Relaxed point defects in Cu2ZnSiTeSe3 (Cm)

Each is one defect in a periodic cell, named by the atoms that it adds and removes. Nearby atoms may have rearranged, and its site needn't be the most stable one. Unless it was free, the lattice is the bulk crystal's, which may come from another functional.

Au in place of one Cu atom (AuCu23Se36Si12Te12Zn12), relaxed in r2SCAN:
96
Lattice="-12.0846 0 -5.6418 -0.1256 7.9302 -11.2885 -0.1256 -7.9302 -11.2885" pbc="T T T"
Zn -10.236 -0.027 -25.476
Se -8.198 -0.007 -24.076
Te -4.36 -0.006 -23.999
Cu -12.272 -2.094 -22.581
Cu -8.247 -1.876 -22.573
Cu -8.272 1.866 -22.577
Se -6.249 -2.093 -21.255
Se -10.261 -1.855 -21.274
Se -10.274 1.874 -21.257
Se -6.291 2.093 -21.24
Zn -10.162 -3.966 -19.917
Si -10.329 0.005 -19.871
Zn -6.186 -0.003 -19.87
Zn -10.191 3.965 -19.882
Si -2.35 -0.009 -19.84
Se -8.154 -3.963 -18.466
Se -12.163 0.013 -18.459
Se -8.169 3.968 -18.453
Te -4.307 -3.974 -18.351
Se -4.177 -0.02 -18.424
Te -0.313 0.009 -18.35
Te -8.323 -0.002 -18.344
Te -4.329 3.968 -18.33
Cu -8.134 -5.822 -16.959
Au -12.183 -6.047 -16.9
Cu -8.2 -2.105 -16.936
Cu -4.213 -1.887 -16.928
Cu -12.207 -1.83 -16.912
Cu -12.203 1.865 -16.927
Cu -4.193 1.862 -16.928
Cu -8.202 2.101 -16.935
Cu -0.19 2.096 -16.928
Cu -8.2 5.833 -16.936
Cu -12.204 6.036 -16.912
Se -6.161 -6.061 -15.611
Se -10.202 -2.1 -15.609
Se -2.206 -2.084 -15.635
Se -6.208 -1.88 -15.602
Se -6.201 1.868 -15.611
Se -10.204 2.095 -15.607
Se -2.195 2.089 -15.609
Se -10.201 5.838 -15.603
Se -6.203 6.062 -15.606
Se -10.051 -5.844 -15.518
Si -10.234 -3.952 -14.195
Zn -6.107 -3.97 -14.229
Si -2.258 -3.952 -14.245
Zn -10.121 -0.004 -14.232
Si -6.26 -0.002 -14.223
Zn -2.106 -0.005 -14.238
Si -10.265 3.965 -14.219
Zn -6.116 3.964 -14.233
Si -2.258 3.96 -14.225
Se -12.088 -3.977 -12.808
Se -4.078 -3.965 -12.811
Te -0.224 -3.859 -12.781
Se -8.092 -0.001 -12.811
Se -12.101 3.968 -12.809
Se -4.09 3.961 -12.809
Te -8.224 -3.954 -12.682
Te -4.244 -0.006 -12.706
Te -8.25 3.963 -12.702
Te -0.242 3.951 -12.71
Cu -4.192 -5.838 -11.313
Cu -12.133 -2.11 -11.292
Cu -4.117 -2.103 -11.29
Cu -8.106 -1.857 -11.288
Cu -8.128 1.86 -11.293
Cu -12.135 2.094 -11.302
Cu -4.127 2.092 -11.291
Cu -4.119 5.827 -11.292
Se -6.117 -2.091 -9.958
Se -10.116 -1.886 -9.993
Se -2.125 -1.876 -9.956
Se -10.137 1.862 -9.979
Se -2.126 1.868 -9.969
Se -6.132 2.091 -9.967
Se -2.129 6.064 -9.961
Se -2.266 -6.051 -9.886
Si -6.206 -3.961 -8.573
Zn -2.05 -3.95 -8.552
Si -10.195 -0.022 -8.607
Zn -6.059 0.001 -8.582
Si -2.191 0 -8.577
Si -6.19 3.965 -8.584
Zn -2.04 3.966 -8.592
Se -12.047 -0.118 -7.254
Se -4.026 -0.001 -7.167
Te -8.198 -0.001 -7.061
Te -0.174 -0.008 -7.063
Cu -4.04 1.86 -5.653
Cu -4.081 -1.86 -5.646
Se -2.07 -2.115 -4.349
Se -2.046 2.1 -4.331
Zn -1.999 -0.014 -2.988
Si -6.127 0.001 -2.932
